Relaxed structures from a DFT study of acetone adsorbed on hydroxylated monoclinic HfO2(-111), with 2.3 terminal OH and 2.3 bridging OH per nm²

They can include metastable forms and reference structures, such as a clean host or a free molecule. Learned potentials proposed many of the starting structures, and made any amorphous part.

A slab (C3H18Hf36O79), relaxed in r2SCAN+rVV10 with the first 45 atoms held:
136
Lattice="11.8704 0 0 -4.9449 11.0328 0 0 0 32" pbc="T T F"
H 5.751 0.775 5.004
H 0.148 4.439 5
H 6.411 8.122 5.001
O 6.536 0.742 5.556
O 0.933 4.409 5.553
O 7.196 8.091 5.554
H 7.313 2.317 5.789
H 1.708 5.995 5.787
H -3.897 9.674 5.787
O 7.827 3.063 6.194
O 2.221 6.74 6.193
O -3.384 10.418 6.194
O 10.59 0.437 6.717
O 4.985 4.115 6.717
O -0.62 7.793 6.717
O 4.18 0.523 6.891
O -1.425 4.201 6.891
O 4.84 7.878 6.891
O 1.743 1.992 7.309
Hf 9.5 2.307 7.263
O 8.008 5.67 7.308
Hf 3.895 5.984 7.263
O 2.403 9.348 7.307
Hf -1.71 9.662 7.263
Hf 6.26 0.164 7.485
O 8.253 0.694 7.528
Hf 3.756 2.563 7.468
Hf 0.655 3.841 7.484
O 2.648 4.372 7.528
Hf -1.849 6.241 7.467
Hf 6.92 7.519 7.484
O -2.957 8.05 7.527
Hf 4.416 9.918 7.467
Hf 0.508 0.409 7.787
Hf 6.774 4.087 7.787
Hf 1.168 7.764 7.787
O 5.817 2.115 8.188
O 0.213 5.793 8.187
O 6.478 9.47 8.187
O -0.555 2.245 8.378
O 5.71 5.923 8.378
O 0.104 9.6 8.378
O 8.502 3.201 8.729
O 2.897 6.879 8.728
O -2.708 10.556 8.728
O 3.703 2.768 9.438
O -1.904 6.445 9.431
O 4.355 10.125 9.432
O 6.617 0.151 9.793
O 1.011 3.823 9.794
O 7.273 7.506 9.78
O 0.204 0.305 9.942
O 6.47 3.974 9.941
O 0.865 7.653 9.937
Hf 5.495 1.978 10.296
Hf -0.111 5.652 10.294
Hf 6.152 9.33 10.286
Hf 5.996 5.955 10.541
Hf 0.393 9.632 10.547
O 4.229 0.412 10.613
Hf -0.271 2.282 10.581
O -1.383 4.091 10.604
O 4.882 7.763 10.603
O 9.623 1.68 10.694
O 4.022 5.348 10.686
O -1.579 9.042 10.679
Hf 8.519 3.499 10.751
Hf 2.907 7.162 10.751
Hf -2.7 10.857 10.75
Hf 8.359 0.115 10.994
Hf 2.752 3.788 10.994
Hf -2.846 7.484 10.97
O 8.036 5.48 11.34
O 1.774 1.795 11.36
O 2.428 9.136 11.354
O 7.242 1.959 11.521
O 1.627 5.624 11.511
O -3.975 9.317 11.492
O -1.05 6.681 11.839
O 5.194 10.335 11.832
O 4.55 2.972 11.861
O -0.262 2.568 12.606
O 5.987 6.227 12.57
O 0.389 9.905 12.585
O 8.827 3.566 12.937
O 3.201 7.189 12.923
O -2.395 10.881 12.918
O 2.434 3.663 13.092
O -3.173 7.364 13.054
O 3.046 10.988 13.094
Hf 1.456 1.687 13.513
Hf 7.742 5.387 13.483
Hf 2.145 9.022 13.5
O 6.272 8.72 13.741
Hf 7.642 1.952 13.784
Hf 4.512 3.211 13.818
O -0.027 5.072 13.797
Hf 1.974 5.592 13.818
Hf -1.104 6.915 13.799
Hf -3.614 9.286 13.801
Hf 5.16 10.535 13.785
O 5.647 1.396 13.861
O 6.515 3.799 13.945
O 0.251 0.078 14.001
Hf 5.007 7.133 14.044
O 0.908 7.45 14.003
Hf -0.599 10.833 14.038
Hf -1.288 3.474 14.144
O 9.709 1.483 14.197
O 4.066 5.238 14.423
O -1.538 8.943 14.422
O 3.272 1.66 14.565
O -2.36 5.448 14.578
O 3.924 8.995 14.581
O 0.44 2.687 15.122
O 6.69 6.378 15.111
O 1.079 10.031 15.13
H 0.951 3.429 15.537
H 7.207 7.14 15.49
H 1.605 10.7 15.594
O 7.978 8.673 15.729
O 7.557 1.766 15.816
O 1.721 5.013 15.754
O 9.301 3.342 16.024
H 8.969 4.239 16.177
H 2.532 4.972 16.267
H -3.088 8.631 16.253
H 10.021 0.921 16.58
C 8.405 2.324 16.724
H 6.997 3.863 17.233
C 9.357 1.32 17.345
C 7.624 3.131 17.748
H 8.777 0.508 17.784
H 9.967 1.786 18.119
H 6.973 2.457 18.304
H 8.287 3.639 18.45

A slab (C3H18Hf36O79), relaxed in r2SCAN+rVV10 with the first 45 atoms held:
136
Lattice="11.8704 0 0 -4.9449 11.0328 0 0 0 32" pbc="T T F"
H 5.751 0.775 5.004
H 0.148 4.439 5
H 6.411 8.122 5.001
O 6.536 0.742 5.556
O 0.933 4.409 5.553
O 7.196 8.091 5.554
H 7.313 2.317 5.789
H 1.708 5.995 5.787
H -3.897 9.674 5.787
O 7.827 3.063 6.194
O 2.221 6.74 6.193
O -3.384 10.418 6.194
O 10.59 0.437 6.717
O 4.985 4.115 6.717
O -0.62 7.793 6.717
O 4.18 0.523 6.891
O -1.425 4.201 6.891
O 4.84 7.878 6.891
O 1.743 1.992 7.309
Hf 9.5 2.307 7.263
O 8.008 5.67 7.308
Hf 3.895 5.984 7.263
O 2.403 9.348 7.307
Hf -1.71 9.662 7.263
Hf 6.26 0.164 7.485
O 8.253 0.694 7.528
Hf 3.756 2.563 7.468
Hf 0.655 3.841 7.484
O 2.648 4.372 7.528
Hf -1.849 6.241 7.467
Hf 6.92 7.519 7.484
O -2.957 8.05 7.527
Hf 4.416 9.918 7.467
Hf 0.508 0.409 7.787
Hf 6.774 4.087 7.787
Hf 1.168 7.764 7.787
O 5.817 2.115 8.188
O 0.213 5.793 8.187
O 6.478 9.47 8.187
O -0.555 2.245 8.378
O 5.71 5.923 8.378
O 0.104 9.6 8.378
O 8.502 3.201 8.729
O 2.897 6.879 8.728
O -2.708 10.556 8.728
O 3.695 2.764 9.433
O -1.904 6.444 9.436
O 4.357 10.113 9.431
O 6.61 0.146 9.784
O 1.009 3.827 9.79
O 7.273 7.503 9.792
O 0.203 0.296 9.936
O 6.47 3.983 9.941
O 0.865 7.653 9.938
Hf 5.489 1.977 10.291
Hf -0.112 5.657 10.296
Hf 6.153 9.328 10.292
Hf -0.268 2.275 10.545
Hf 0.389 9.629 10.543
O 4.223 0.41 10.618
O -1.376 4.092 10.621
Hf 5.995 5.959 10.582
O 4.885 7.767 10.619
O 9.626 1.683 10.67
Hf 8.51 3.502 10.748
O 4.02 5.357 10.688
O -1.589 9.034 10.675
Hf 2.915 7.171 10.754
Hf -2.702 10.845 10.752
Hf 8.361 0.125 10.969
Hf 2.754 3.792 10.986
Hf -2.852 7.472 10.99
O 1.766 1.784 11.352
O 8.04 5.476 11.355
O 2.428 9.146 11.351
O 7.234 1.962 11.491
O 1.638 5.635 11.51
O -3.982 9.303 11.515
O 4.543 2.994 11.836
O -1.049 6.685 11.848
O 5.215 10.361 11.835
O -0.286 2.52 12.579
O 5.99 6.222 12.615
O 0.371 9.879 12.577
O 8.811 3.518 12.915
O -2.411 10.867 12.925
O 8.024 0.007 13.047
O 3.217 7.218 12.957
O 2.4 3.635 13.074
O -3.17 7.342 13.09
Hf 1.472 1.675 13.509
Hf 7.73 5.356 13.506
Hf 2.13 9.043 13.49
O 5.601 1.369 13.74
O 0.004 5.068 13.748
Hf 7.587 1.929 13.789
Hf 4.492 3.195 13.796
Hf 2.004 5.598 13.795
Hf -1.101 6.885 13.81
O 6.24 8.748 13.816
Hf -3.629 9.274 13.819
Hf 5.153 10.594 13.789
O 0.244 0.093 14.013
Hf -1.256 3.473 14.033
O 6.51 3.756 13.994
O 0.912 7.451 14.018
Hf -0.606 10.814 14.037
Hf 4.99 7.147 14.153
O 4.067 5.174 14.32
O 9.658 1.575 14.423
O -1.548 8.92 14.431
O 3.895 9.121 14.544
O 3.261 1.648 14.577
O -2.328 5.337 14.568
O 0.421 2.714 15.104
O 6.756 6.355 15.098
O 1.082 10.069 15.116
H 0.945 3.456 15.5
H 7.255 7.09 15.529
H 1.6 10.845 15.47
O 7.313 1.319 15.729
O 1.747 5.039 15.742
O -3.883 8.721 15.776
H 8.137 1.3 16.222
H 2.587 5 16.209
O 4.215 7.144 16.254
H -3.054 8.678 16.26
H 1.998 8.816 16.916
H 5.836 9.011 16.876
C 3.919 8.046 17.044
H 4.462 10.064 17.389
H 2.038 7.156 17.509
C 4.915 9.072 17.457
C 2.538 8.121 17.579
H 5.147 8.916 18.516
H 2.501 8.536 18.586

A slab (C3H18Hf36O79), relaxed in r2SCAN+rVV10 with the first 45 atoms held:
136
Lattice="11.8704 0 0 -4.9449 11.0328 0 0 0 32" pbc="T T F"
H 5.751 0.775 5.004
H 0.148 4.439 5
H 6.411 8.122 5.001
O 6.536 0.742 5.556
O 0.933 4.409 5.553
O 7.196 8.091 5.554
H 7.313 2.317 5.789
H 1.708 5.995 5.787
H -3.897 9.674 5.787
O 7.827 3.063 6.194
O 2.221 6.74 6.193
O -3.384 10.418 6.194
O 10.59 0.437 6.717
O 4.985 4.115 6.717
O -0.62 7.793 6.717
O 4.18 0.523 6.891
O -1.425 4.201 6.891
O 4.84 7.878 6.891
O 1.743 1.992 7.309
Hf 9.5 2.307 7.263
O 8.008 5.67 7.308
Hf 3.895 5.984 7.263
O 2.403 9.348 7.307
Hf -1.71 9.662 7.263
Hf 6.26 0.164 7.485
O 8.253 0.694 7.528
Hf 3.756 2.563 7.468
Hf 0.655 3.841 7.484
O 2.648 4.372 7.528
Hf -1.849 6.241 7.467
Hf 6.92 7.519 7.484
O -2.957 8.05 7.527
Hf 4.416 9.918 7.467
Hf 0.508 0.409 7.787
Hf 6.774 4.087 7.787
Hf 1.168 7.764 7.787
O 5.817 2.115 8.188
O 0.213 5.793 8.187
O 6.478 9.47 8.187
O -0.555 2.245 8.378
O 5.71 5.923 8.378
O 0.104 9.6 8.378
O 8.502 3.201 8.729
O 2.897 6.879 8.728
O -2.708 10.556 8.728
O 3.697 2.758 9.432
O -1.91 6.442 9.432
O 4.361 10.121 9.436
O 6.613 0.147 9.792
O 1.005 3.824 9.784
O 7.275 7.504 9.79
O 0.205 0.298 9.938
O 6.469 3.973 9.936
O 0.865 7.66 9.941
Hf 5.493 1.973 10.293
Hf -0.115 5.654 10.291
Hf 6.154 9.334 10.296
Hf -0.271 2.274 10.543
Hf 5.998 5.952 10.545
O 4.225 0.411 10.619
O -1.382 4.087 10.618
O 4.889 7.769 10.621
Hf 0.39 9.636 10.582
O 9.622 1.678 10.675
O 4.021 5.361 10.669
Hf 2.905 7.179 10.748
O -1.584 9.034 10.688
Hf 8.509 3.489 10.752
Hf -2.69 10.848 10.754
Hf 8.359 0.116 10.99
Hf 2.756 3.803 10.97
Hf -2.851 7.47 10.986
O 1.769 1.79 11.352
O 8.032 5.461 11.353
O 2.436 9.153 11.355
O 7.228 1.948 11.516
O 1.629 5.639 11.491
O -3.967 9.313 11.51
O 4.555 3.005 11.836
O -1.062 6.671 11.836
O 5.216 10.362 11.848
O -0.288 2.524 12.577
O 5.98 6.197 12.579
O 0.386 9.9 12.615
O 8.8 3.512 12.925
O 3.206 7.196 12.915
O 2.42 3.684 13.048
O -2.387 10.896 12.958
O -3.205 7.312 13.074
O 3.095 11.019 13.089
Hf 1.471 1.688 13.492
Hf 7.738 5.353 13.509
Hf 2.126 9.033 13.506
O -0.003 5.046 13.74
O 6.27 8.745 13.748
O 5.581 1.393 13.816
Hf 7.582 1.918 13.818
Hf 4.494 3.238 13.79
Hf 1.983 5.606 13.789
Hf -1.113 6.872 13.796
Hf -3.601 9.276 13.795
Hf 5.165 10.562 13.81
O 0.252 0.096 14.017
Hf -1.265 3.458 14.037
O 6.51 3.77 14.014
Hf 5.01 7.15 14.033
O 0.906 7.433 13.994
Hf -0.614 10.824 14.152
O -1.537 8.851 14.319
O 9.663 1.565 14.431
O 4.054 5.253 14.424
O 3.236 1.766 14.547
O -2.343 5.326 14.577
O 3.938 9.014 14.568
O 0.423 2.713 15.117
O 6.687 6.391 15.105
O 1.152 10.032 15.098
H 0.94 3.489 15.47
H 7.211 7.133 15.5
H 1.652 10.766 15.527
O 1.709 4.995 15.729
O -3.858 8.717 15.742
O 7.329 1.364 15.776
H 2.534 4.973 16.221
H -3.018 8.681 16.209
H 8.16 1.321 16.257
O -1.389 10.819 16.253
H 1.365 1.472 16.944
H 5.204 1.632 16.875
C 3.279 0.683 17.054
H 3.849 2.691 17.424
C 4.291 1.692 17.469
H -3.551 10.844 17.533
C 1.903 0.771 17.602
H 4.537 1.515 18.521
H 1.88 1.183 18.61

The free adsorbate (C3H6O), relaxed in r2SCAN+rVV10:
10
C3H6O
C -0.842 0.911 0.356
C -0.119 0.027 -0.632
C 0.899 -0.924 -0.053
O -0.345 0.079 -1.819
H -1.215 0.328 1.2
H -0.138 1.64 0.765
H -1.658 1.435 -0.134
H 1.568 -0.406 0.637
H 1.467 -1.398 -0.849
H 0.382 -1.692 0.529
